Relaxed structures: Fm-3m Al(110) on Fm-3m K2SnCl6(110)

6 cells of Al(110) on 1 of K2SnCl6(110), with [1-1-1] along [1-10]; the film is strained by +1.4% and +1.4% in the plane and −0.9% along its normal. The learned potential PET-MAD placed the film on the substrate, for up to three pairs of terminations. DFT then relaxed up to 6 Å on each side of the interface, with the rest of the substrate held and the rest of the film rigid, and the same atoms of each slab alone.

The interface (Al54Cl36K12Sn6), relaxed in r2SCAN+rVV10:
108
Lattice="6.9867 0 0 0 9.8807 0 0 0 48" pbc="T T F"
Cl 1.7 4.948 7.006
Cl 5.284 4.937 7.009
Sn 3.49 4.939 8.614
Cl 3.482 2.498 8.707
Cl 3.497 7.381 8.709
K 6.981 2.726 8.923
K 6.982 7.162 8.931
Cl 5.283 0.008 10.433
Cl 1.807 4.944 10.438
Cl 5.17 4.937 10.441
Cl 1.699 9.877 10.43
Sn 0 0.001 12.186
Cl 0.005 2.441 12.208
K 3.491 2.496 12.172
K 3.49 7.383 12.173
Cl 6.979 7.443 12.207
Cl 1.723 0 13.904
Cl 5.264 0 13.904
Cl 1.77 4.94 13.951
Cl 5.216 4.94 13.951
K 0 2.47 15.674
Cl 3.493 2.504 15.674
Sn 3.493 4.94 15.674
K 0 7.41 15.674
Cl 3.493 7.377 15.674
Cl 1.723 0 17.445
Cl 5.264 0 17.445
Cl 1.77 4.94 17.397
Cl 5.216 4.94 17.397
Sn 0 0 19.167
Cl 0 2.437 19.167
K 3.493 2.47 19.167
Cl 0 7.444 19.167
K 3.493 7.41 19.167
Cl 1.723 0 20.89
Cl 5.264 0 20.89
Cl 1.77 4.94 20.938
Cl 5.216 4.94 20.938
K 0.043 2.441 22.526
K 6.955 7.416 22.489
Cl 3.529 2.473 22.683
Sn 3.494 4.946 22.681
Cl 3.458 7.418 22.66
Cl 1.739 4.931 24.439
Cl 5.27 4.983 24.419
Cl 5.464 9.704 24.75
Cl 1.751 0.195 24.951
K 3.649 2.535 25.85
K 3.546 7.437 25.818
Sn 0.003 9.714 26.801
Cl 6.434 2.424 27.451
Cl 6.284 6.74 27.556
Cl 3.842 0.047 27.713
Cl 3.284 5.042 27.71
Al 6.155 6.947 29.807
Al 3.778 0.339 29.932
Al 6.15 2.074 29.873
Al 3.712 5.27 29.893
Al 1.433 8.591 30.024
Al 1.418 3.647 30.121
Al 3.794 2.801 31.186
Al 6.052 4.517 31.203
Al 3.809 7.729 31.17
Al 6.089 9.442 31.181
Al 1.446 1.169 31.252
Al 1.426 6.123 31.272
Al 3.774 0.349 32.691
Al 6.098 2.009 32.675
Al 1.431 3.642 32.74
Al 3.76 5.286 32.692
Al 6.089 6.959 32.671
Al 1.438 8.594 32.687
Al 3.766 7.767 34.041
Al 6.09 9.415 34.045
Al 1.433 1.171 34.057
Al 3.772 2.822 34.053
Al 6.084 4.478 34.056
Al 1.427 6.123 34.056
Al 3.761 0.356 35.461
Al 6.09 2.002 35.461
Al 1.432 3.649 35.461
Al 3.761 5.296 35.461
Al 6.09 6.943 35.461
Al 1.432 8.59 35.461
Al 1.431 1.177 36.884
Al 3.76 2.824 36.884
Al 6.089 4.471 36.884
Al 1.431 6.118 36.884
Al 3.76 7.764 36.884
Al 6.089 9.411 36.884
Al 3.761 0.353 38.235
Al 6.09 2 38.235
Al 1.432 3.647 38.235
Al 3.761 5.294 38.235
Al 6.09 6.94 38.235
Al 1.432 8.587 38.235
Al 1.423 1.171 39.703
Al 3.752 2.818 39.703
Al 6.081 4.465 39.703
Al 1.423 6.112 39.703
Al 3.752 7.758 39.703
Al 6.081 9.405 39.703
Al 3.753 0.347 40.983
Al 6.082 1.994 40.983
Al 1.424 3.641 40.983
Al 3.753 5.288 40.983
Al 6.082 6.934 40.983
Al 1.424 8.581 40.983

The strained slab of Fm-3m Al(110) alone (Al54), relaxed in r2SCAN+rVV10:
54
Lattice="6.9867 0 0 0 9.8807 0 0 0 25.6" pbc="T T F"
Al 3.762 0.358 7.22
Al 6.091 2.005 7.22
Al 1.433 3.652 7.22
Al 3.762 5.298 7.22
Al 6.091 6.945 7.22
Al 1.433 8.592 7.22
Al 1.433 1.182 8.557
Al 3.762 2.829 8.557
Al 6.091 4.475 8.557
Al 1.433 6.122 8.557
Al 3.762 7.769 8.557
Al 6.091 9.416 8.557
Al 3.762 0.359 9.975
Al 6.091 2.006 9.975
Al 1.433 3.652 9.975
Al 3.762 5.299 9.975
Al 6.091 6.946 9.975
Al 1.433 8.593 9.975
Al 1.433 1.183 11.357
Al 3.762 2.829 11.357
Al 6.091 4.476 11.357
Al 1.433 6.123 11.357
Al 3.762 7.77 11.357
Al 6.091 9.416 11.357
Al 3.762 0.36 12.794
Al 6.091 2.007 12.794
Al 1.433 3.653 12.794
Al 3.762 5.3 12.794
Al 6.091 6.947 12.794
Al 1.433 8.594 12.794
Al 1.433 1.181 14.217
Al 3.762 2.828 14.217
Al 6.091 4.475 14.217
Al 1.433 6.122 14.217
Al 3.762 7.769 14.217
Al 6.091 9.415 14.217
Al 3.762 0.357 15.568
Al 6.091 2.004 15.568
Al 1.434 3.651 15.568
Al 3.762 5.298 15.568
Al 6.091 6.944 15.568
Al 1.434 8.591 15.568
Al 1.425 1.175 17.036
Al 3.754 2.822 17.036
Al 6.083 4.469 17.036
Al 1.425 6.116 17.036
Al 3.754 7.763 17.036
Al 6.083 9.409 17.036
Al 3.755 0.351 18.316
Al 6.084 1.998 18.316
Al 1.426 3.645 18.316
Al 3.755 5.292 18.316
Al 6.084 6.939 18.316
Al 1.426 8.585 18.316
